Relaxed surfaces of HfMg2N3 (C2/m)

Miller indices refer to the conventional cell with roughly a = 5.5 Å, b = 9.4 Å, c = 5.5 Å, beta = 109.5°. A slab's termination, or an adsorbate's site, needn't be the most stable one. Unless it was free, the lattice is the bulk crystal's, which may come from another functional.

A (10-1) slab (10 Hf, 20 Mg and 30 N atoms, net moment 1.3 μB), relaxed in r2SCAN with the first 24 atoms held:
60
Lattice="6.2698 0 0 0 9.4635 0 0 0 26.1302" pbc="T T F"
N 1.662 0 12.032
N 4.689 0 11.976
Mg 0.04 1.543 12.004
Hf 3.175 1.579 12.004
N 1.633 3.109 11.952
Mg 0.04 4.732 12.004
Mg 3.175 4.732 12.004
N 1.633 6.354 11.952
Mg 0.04 7.921 12.004
Hf 3.175 7.885 12.004
N 4.717 3.109 12.056
N 4.717 6.354 12.056
Mg 1.628 0 14.23
Mg 4.763 0 14.23
N 3.221 1.622 14.178
Mg 1.628 3.189 14.23
Hf 4.763 3.153 14.23
N 0.006 4.732 14.202
Mg 1.628 6.274 14.23
Hf 4.763 6.311 14.23
N 3.221 7.841 14.178
N 0.035 1.622 14.282
N 3.249 4.732 14.259
N 0.035 7.841 14.282
N 1.498 0.04 7.529
N 4.747 3.231 7.46
N 1.503 6.344 7.482
N 4.766 9.382 7.451
Mg 3.12 1.559 7.627
Hf 6.192 1.668 7.621
N 1.537 3.032 7.592
Mg 3.029 4.476 7.571
Mg 0.144 4.593 7.6
Hf 0.157 8.054 7.585
Mg 3.064 8.132 7.667
N 0.033 7.838 9.615
N 0.004 1.629 9.669
N 3.116 4.738 9.71
Hf 1.626 6.299 9.745
Mg 1.575 0.029 9.819
N 3.12 1.611 9.823
Hf 1.59 3.138 9.822
Mg 4.715 3.219 9.809
N 0.07 4.752 9.778
N 3.162 7.822 9.78
Mg 4.718 9.449 9.778
Mg 4.753 6.266 9.978
Mg 3.295 1.339 16.314
Hf 6.196 1.411 16.405
Mg 6.204 4.885 16.408
Mg 3.319 4.993 16.425
N 4.815 6.44 16.421
Hf 0.166 7.793 16.358
Mg 3.222 7.896 16.374
N 1.594 0.083 16.508
N 4.841 3.121 16.499
N 1.601 6.244 16.532
N 4.859 9.437 16.48
N 0.278 1.827 18.865
N 0.362 1.968 19.949

A (10-1) slab (10 Hf, 20 Mg and 30 N atoms, net moment 8.9 μB), relaxed in r2SCAN:
60
Lattice="6.2698 0 0 0 9.4635 0 0 0 24.0084" pbc="T T F"
N 1.486 0 7.495
N 4.76 0 7.54
N 4.726 3.122 7.51
N 4.726 6.341 7.51
Mg 3.142 1.535 7.618
Hf 6.259 1.582 7.619
N 1.537 3.102 7.592
Mg 3.175 4.732 7.595
Mg 6.25 4.732 7.615
N 1.537 6.361 7.592
Mg 3.142 7.929 7.618
Hf 6.259 7.882 7.619
N 0.032 1.617 9.665
N 0.032 7.846 9.665
Mg 1.588 0 9.778
Mg 4.712 0 9.783
N 3.128 1.622 9.828
Hf 1.598 3.163 9.8
Mg 4.722 3.207 9.829
N 0.071 4.732 9.813
N 3.1 4.732 9.767
Hf 1.598 6.301 9.8
Mg 4.722 6.257 9.829
N 3.128 7.841 9.828
N 1.657 0 12.023
N 4.694 0 11.985
Mg 0.04 1.537 12.004
Hf 3.175 1.574 12.004
N 1.624 3.103 11.951
Mg 0.04 4.732 12.004
Mg 3.175 4.732 12.004
N 1.624 6.361 11.951
Mg 0.04 7.927 12.004
Hf 3.175 7.89 12.004
N 4.726 3.103 12.058
N 4.726 6.361 12.058
Mg 1.638 0 14.225
Mg 4.763 0 14.23
N 3.222 1.622 14.181
Mg 1.628 3.207 14.179
Hf 4.752 3.163 14.208
N 0.009 4.732 14.195
N 3.251 4.732 14.242
Mg 1.628 6.257 14.179
Hf 4.752 6.301 14.208
N 3.222 7.841 14.181
N 0.049 1.617 14.343
N 0.049 7.846 14.343
Mg 3.208 1.535 16.39
Hf 0.092 1.582 16.39
N 4.813 3.102 16.416
Mg 0.1 4.732 16.393
Mg 3.176 4.732 16.413
N 4.813 6.361 16.416
Hf 0.092 7.882 16.39
Mg 3.208 7.929 16.39
N 1.59 0 16.468
N 4.865 0 16.514
N 1.624 3.122 16.499
N 1.624 6.341 16.499
